Relaxed structures: Pm-3m KMgF3(100) on P213 ZrOS(100)

2 cells of KMgF3(100) on 1 of ZrOS(100), with [01-1] along [010]; the film is strained by +2.2% and +2.2% in the plane and −0.9% along its normal. The learned potential PET-MAD placed the film on the substrate, for up to three pairs of terminations. DFT then relaxed up to 6 Å on each side of the interface, with the rest of the substrate held and the rest of the film rigid, and the same atoms of each slab alone.

The interface (30 F, 10 K, 10 Mg, 14 O, 14 S and 14 Zr atoms), relaxed in r2SCAN+rVV10:
92
Lattice="5.708 0 0 0 5.708 0 0 0 51.2" pbc="T T F"
O 0.837 0.576 6.543
S 3.427 5.129 6.641
Zr 4.854 1.415 6.711
S 0.43 3.29 7.648
O 3.295 2.33 7.692
Zr 1.885 0.961 8.181
Zr 3.895 3.849 8.956
S 5.213 0.503 9.406
O 2.337 5.128 9.481
S 2.393 2.365 10.501
O 5.17 3.416 10.55
Zr 1.05 4.66 11.019
Zr 4.686 1.832 11.807
O 0.54 0.54 12.29
S 3.327 5.235 12.357
S 0.473 3.327 13.302
O 3.394 2.314 13.37
Zr 1.832 1.022 13.852
Zr 3.876 3.876 14.661
O 2.314 5.168 15.144
S 5.235 0.473 15.211
S 2.381 2.381 16.157
O 5.168 3.394 16.224
Zr 1.022 4.686 16.706
Zr 4.686 1.832 17.515
O 0.54 0.54 17.997
S 3.327 5.235 18.065
S 0.473 3.327 19.011
O 3.394 2.314 19.078
Zr 1.832 1.022 19.56
Zr 3.892 3.868 20.384
O 2.298 5.136 20.801
S 5.221 0.473 20.906
S 2.375 2.359 21.889
O 5.161 3.386 21.974
Zr 1.032 4.692 22.382
Zr 4.634 1.824 23.258
O 0.44 0.516 23.702
S 3.232 5.209 23.714
S 0.68 3.329 24.702
O 3.633 1.996 25.031
Zr 1.851 1.088 25.06
F 0.209 0.483 26.598
F 2.662 0.083 26.813
Mg 4.212 1.753 26.94
Mg 1.19 4.264 27.023
F 2.515 2.828 27.269
F 5.403 3.14 27.487
F 4.107 1.345 28.917
K 1.202 1.528 29.048
K 3.962 4.448 29.042
F 1.247 4.612 28.965
Mg 4.063 1.54 30.908
F 2.628 2.976 30.881
F 5.479 2.985 30.884
Mg 1.194 4.421 30.926
F 2.628 0.134 30.983
F 5.479 0.122 30.979
K 1.204 1.554 32.887
F 4.058 1.554 32.887
F 1.204 4.407 32.887
K 4.058 4.407 32.887
F 2.631 0.127 34.843
F 5.485 0.127 34.843
Mg 4.058 1.554 34.843
F 2.631 2.981 34.843
F 5.485 2.981 34.843
Mg 1.204 4.407 34.843
K 1.204 1.554 36.799
F 4.058 1.554 36.799
F 1.204 4.407 36.799
K 4.058 4.407 36.799
F 2.631 0.127 38.755
F 5.485 0.127 38.755
Mg 4.058 1.554 38.755
F 2.631 2.981 38.755
F 5.485 2.981 38.755
Mg 1.204 4.407 38.755
K 1.202 1.552 40.702
F 4.058 1.555 40.72
F 1.204 4.409 40.72
K 4.056 4.406 40.702
F 2.632 0.127 42.672
F 5.486 0.128 42.672
Mg 4.057 1.554 42.692
F 2.632 2.982 42.672
F 5.486 2.981 42.672
Mg 1.203 4.408 42.692
K 1.206 1.557 44.545
K 4.06 4.41 44.545
F 4.056 1.556 44.647
F 1.202 4.41 44.647

The strained slab of Pm-3m KMgF3(100) alone (30 F, 10 K and 10 Mg atoms), relaxed in r2SCAN+rVV10:
50
Lattice="5.708 0 0 0 5.708 0 0 0 30.72" pbc="T T F"
F 2.623 0.102 6.509
F 5.477 0.102 6.505
F 2.623 2.955 6.506
F 5.478 2.956 6.508
Mg 4.051 1.53 6.614
Mg 1.198 4.384 6.614
K 1.2 1.53 8.474
F 4.053 1.528 8.536
F 1.196 4.383 8.536
K 4.054 4.385 8.471
F 2.625 0.101 10.488
F 5.48 0.101 10.488
Mg 4.054 1.527 10.498
F 2.624 2.954 10.487
F 5.479 2.955 10.489
Mg 1.199 4.382 10.497
K 1.198 1.528 12.454
F 4.052 1.528 12.454
F 1.198 4.382 12.454
K 4.052 4.382 12.454
F 2.625 0.101 14.411
F 5.479 0.101 14.411
Mg 4.052 1.528 14.411
F 2.625 2.955 14.411
F 5.479 2.955 14.411
Mg 1.198 4.382 14.411
K 1.198 1.528 16.367
F 4.052 1.528 16.367
F 1.198 4.382 16.367
K 4.052 4.382 16.367
F 2.625 0.101 18.323
F 5.479 0.101 18.323
Mg 4.052 1.528 18.323
F 2.625 2.955 18.323
F 5.479 2.955 18.323
Mg 1.198 4.382 18.323
K 1.196 1.527 20.27
F 4.051 1.53 20.288
F 1.197 4.384 20.288
K 4.05 4.381 20.27
F 2.626 0.102 22.239
F 5.48 0.103 22.24
F 2.626 2.957 22.24
F 5.48 2.956 22.239
Mg 4.051 1.529 22.26
Mg 1.197 4.383 22.26
K 1.2 1.531 24.113
K 4.054 4.385 24.113
F 4.05 1.531 24.215
F 1.196 4.385 24.215

The interface (30 F, 10 K, 10 Mg, 14 O, 14 S and 14 Zr atoms), relaxed in r2SCAN+rVV10:
92
Lattice="5.708 0 0 0 5.708 0 0 0 51.84" pbc="T T F"
S 2.578 2.355 6.605
O 5.412 3.293 6.763
Zr 1.189 4.28 7.448
Zr 4.662 1.896 7.996
O 0.548 0.471 8.267
S 3.433 5.222 8.519
O 3.439 2.306 9.617
S 0.511 3.268 9.607
Zr 1.829 0.99 9.902
Zr 3.849 3.899 10.879
O 2.299 5.192 11.283
S 5.26 0.463 11.357
S 2.381 2.381 12.325
O 5.168 3.394 12.392
Zr 1.022 4.686 12.875
Zr 4.686 1.832 13.684
O 0.54 0.54 14.166
S 3.327 5.235 14.233
O 3.394 2.314 15.246
S 0.473 3.327 15.179
Zr 1.832 1.022 15.729
Zr 3.876 3.876 16.538
O 2.314 5.168 17.02
S 5.235 0.473 17.087
S 2.381 2.381 18.033
O 5.168 3.394 18.1
Zr 1.022 4.686 18.583
Zr 4.686 1.832 19.392
O 0.54 0.54 19.874
S 3.327 5.235 19.941
S 0.452 3.318 20.904
O 3.408 2.335 20.992
Zr 1.847 1.041 21.391
Zr 3.884 3.848 22.363
O 2.251 5.12 22.599
S 5.214 0.431 22.704
S 2.322 2.319 23.768
O 5.213 3.281 23.968
Zr 1.032 4.715 24.206
Zr 4.569 1.528 24.975
S 3.229 5.106 25.388
O 0.374 0.398 25.566
F 4.706 2.354 26.902
F 1.985 2.341 27.487
Mg 0.736 0.741 27.586
Mg 3.395 3.852 27.632
F 4.926 5.139 27.889
F 2.027 5.136 28.067
F 0.516 1.096 29.531
K 3.487 0.891 29.611
F 3.564 3.508 29.553
K 0.602 3.702 29.622
Mg 0.605 0.891 31.509
F 2.04 2.3 31.549
Mg 3.474 3.711 31.518
F 2.04 5.156 31.451
F 4.893 5.156 31.491
F 4.893 2.299 31.605
F 0.612 0.874 33.481
K 3.466 0.874 33.481
K 0.612 3.728 33.481
F 3.466 3.728 33.481
Mg 0.612 0.874 35.437
F 2.039 2.301 35.437
F 4.893 2.301 35.437
Mg 3.466 3.728 35.437
F 2.039 5.155 35.437
F 4.893 5.155 35.437
F 0.612 0.874 37.393
K 3.466 0.874 37.393
K 0.612 3.728 37.393
F 3.466 3.728 37.393
Mg 0.612 0.874 39.35
F 2.039 2.301 39.35
F 4.893 2.301 39.35
Mg 3.466 3.728 39.35
F 2.039 5.155 39.35
F 4.893 5.155 39.35
F 0.611 0.875 41.314
K 3.463 0.873 41.297
K 0.61 3.727 41.297
F 3.465 3.729 41.314
Mg 0.611 0.875 43.286
F 2.04 2.302 43.266
F 4.894 2.303 43.267
Mg 3.465 3.729 43.286
F 2.04 5.157 43.267
F 4.894 5.156 43.266
K 3.468 0.877 45.139
K 0.614 3.731 45.139
F 0.61 0.876 45.241
F 3.464 3.731 45.241

The interface (30 F, 10 K, 10 Mg, 14 O, 14 S and 14 Zr atoms), relaxed in r2SCAN+rVV10:
92
Lattice="5.708 0 0 0 5.708 0 0 0 51.84" pbc="T T F"
O 0.837 0.576 6.761
Zr 4.854 1.415 6.929
S 3.427 5.129 6.859
O 3.295 2.33 7.91
S 0.43 3.29 7.866
Zr 1.885 0.961 8.399
Zr 3.895 3.849 9.174
S 5.213 0.503 9.624
O 2.337 5.128 9.699
S 2.393 2.365 10.72
O 5.17 3.416 10.768
Zr 1.05 4.66 11.237
Zr 4.686 1.832 12.025
O 0.54 0.54 12.508
S 3.327 5.235 12.575
S 0.473 3.327 13.521
O 3.394 2.314 13.588
Zr 1.832 1.022 14.07
Zr 3.876 3.876 14.879
S 5.235 0.473 15.429
O 2.314 5.168 15.362
S 2.381 2.381 16.375
O 5.168 3.394 16.442
Zr 1.022 4.686 16.924
Zr 4.686 1.832 17.733
O 0.54 0.54 18.216
S 3.327 5.235 18.283
S 0.473 3.327 19.229
O 3.394 2.314 19.296
Zr 1.832 1.022 19.778
Zr 3.888 3.887 20.582
S 5.236 0.482 21.107
O 2.314 5.155 21.05
S 2.364 2.363 22.127
O 5.173 3.424 22.134
Zr 1.03 4.711 22.632
Zr 4.69 1.877 23.427
O 0.422 0.519 23.929
S 3.256 5.238 24.011
S 0.555 3.371 24.909
Zr 1.951 1.334 25.055
O 3.614 2.279 25.08
F 1.887 1.126 27.169
K 4.819 1.374 27.356
K 2.191 4.151 27.365
F 4.796 4.358 27.461
F 0.592 2.743 29.275
F 3.405 2.716 29.284
Mg 4.866 4.208 29.323
Mg 1.976 1.315 29.362
F 0.582 5.635 29.403
F 3.385 5.636 29.394
K 4.836 1.339 31.301
F 1.982 1.371 31.316
K 1.991 4.182 31.301
F 4.84 4.155 31.293
Mg 1.985 1.335 33.266
F 0.558 2.762 33.266
F 3.412 2.762 33.266
Mg 4.839 4.189 33.266
F 0.558 5.616 33.266
F 3.412 5.616 33.266
F 1.985 1.335 35.222
K 4.839 1.335 35.222
K 1.985 4.189 35.222
F 4.839 4.189 35.222
Mg 1.985 1.335 37.179
F 0.558 2.762 37.179
F 3.412 2.762 37.179
Mg 4.839 4.189 37.179
F 0.558 5.616 37.179
F 3.412 5.616 37.179
F 1.985 1.335 39.135
K 4.839 1.335 39.135
K 1.985 4.189 39.135
F 4.839 4.189 39.135
Mg 1.988 1.335 41.093
F 0.556 2.759 41.103
F 3.411 2.763 41.101
Mg 4.842 4.189 41.093
F 0.557 5.617 41.101
F 3.41 5.613 41.103
F 1.985 1.337 43.053
K 4.837 1.335 43.112
K 1.983 4.189 43.112
F 4.839 4.191 43.053
Mg 1.984 1.336 44.976
Mg 4.838 4.19 44.976
F 0.554 2.761 45.08
F 3.409 2.764 45.08
F 0.555 5.618 45.08
F 3.408 5.615 45.08

The strained slab of Pm-3m KMgF3(100) alone (30 F, 10 K and 10 Mg atoms), relaxed in r2SCAN+rVV10:
50
Lattice="5.708 0 0 0 5.708 0 0 0 30.72" pbc="T T F"
F 1.972 1.337 6.509
F 4.826 4.191 6.509
K 4.827 1.337 6.61
K 1.973 4.191 6.61
Mg 1.973 1.337 8.459
F 0.545 2.763 8.486
F 3.4 2.763 8.486
Mg 4.827 4.191 8.459
F 0.546 5.617 8.486
F 3.4 5.617 8.486
F 1.973 1.336 10.435
F 4.827 4.19 10.435
K 4.827 1.337 10.451
K 1.973 4.191 10.451
Mg 1.973 1.336 12.399
F 0.546 2.763 12.399
F 3.4 2.763 12.399
Mg 4.827 4.19 12.399
F 0.546 5.617 12.399
F 3.4 5.617 12.399
F 1.973 1.336 14.356
K 4.827 1.336 14.356
K 1.973 4.19 14.356
F 4.827 4.19 14.356
Mg 1.973 1.336 16.312
F 0.546 2.763 16.312
F 3.4 2.763 16.312
Mg 4.827 4.19 16.312
F 0.546 5.617 16.312
F 3.4 5.617 16.312
F 1.973 1.336 18.268
K 4.827 1.336 18.268
K 1.973 4.19 18.268
F 4.827 4.19 18.268
Mg 1.976 1.336 20.226
F 0.545 2.76 20.236
F 3.399 2.764 20.234
Mg 4.83 4.19 20.226
F 0.545 5.618 20.234
F 3.399 5.614 20.236
F 1.974 1.337 22.186
K 4.825 1.336 22.245
K 1.971 4.19 22.245
F 4.827 4.191 22.186
Mg 1.972 1.337 24.11
Mg 4.826 4.191 24.11
F 0.542 2.762 24.213
F 3.398 2.765 24.213
F 0.544 5.619 24.213
F 3.396 5.616 24.213
